Relaxed surfaces of Ga2Al4O9 (P-3c1)

Miller indices refer to the conventional cell with roughly a = 4.9 Å, c = 13.3 Å. A slab's termination, or an adsorbate's site, needn't be the most stable one. Unless it was free, the lattice is the bulk crystal's, which may come from another functional.

A (0001) slab (16 Al, 8 Ga and 36 O atoms), relaxed in r2SCAN with the first 32 atoms held:
60
Lattice="4.8346 0 0 -2.4173 4.1869 0 0 0 39.7044" pbc="T T F"
Al 0 2.791 13.007
Ga 0 0 13.546
O -0.764 1.554 14.372
O 1.453 2.748 14.372
O -0.689 4.072 14.372
Al 2.417 1.396 15.213
Al 0 2.791 15.688
O 3.106 0.115 16.529
O 0.964 1.439 16.529
O 3.182 2.632 16.529
Ga 0 0 17.356
Al 2.417 1.396 17.895
O 1.527 0 18.739
O -0.764 1.323 18.739
O 1.654 2.864 18.739
Al 0 2.791 19.583
Ga 0 0 20.122
O 0.764 1.554 20.948
O -1.453 2.748 20.948
O 0.689 4.072 20.948
Al 2.417 1.396 21.789
Al 0 2.791 22.264
O 1.728 0.115 23.105
O 3.871 1.439 23.105
O 1.653 2.632 23.105
Ga 0 0 23.932
Al 2.417 1.396 24.471
O 3.307 0 25.315
O 0.764 1.323 25.315
O -1.654 2.864 25.315
Al 0 2.791 26.159
Ga 0 0 26.698
Ga 0 0 7.601
O 0.841 1.537 7.792
O -1.507 2.69 7.792
O 0.666 4.147 7.792
Al 2.417 1.396 8.679
Al 0 2.791 8.941
O 1.719 0.096 9.938
O 3.892 1.441 9.938
O 1.641 2.65 9.938
Ga 0 0 10.803
Al 2.417 1.396 11.311
O 3.306 0.004 12.164
O 0.768 1.322 12.164
O 3.178 2.861 12.164
O -0.77 1.556 27.522
O 1.455 2.742 27.522
O -0.685 4.076 27.522
Al 2.417 1.396 28.375
Al 0 2.791 28.814
O 3.119 0.095 29.697
O 0.94 1.438 29.697
O 3.193 2.654 29.697
Ga 0 0 30.706
Al 2.417 1.396 31.003
O 1.57 0.066 31.893
O 3.993 1.327 31.893
O 1.689 2.794 31.893
Al 0 2.791 32.013
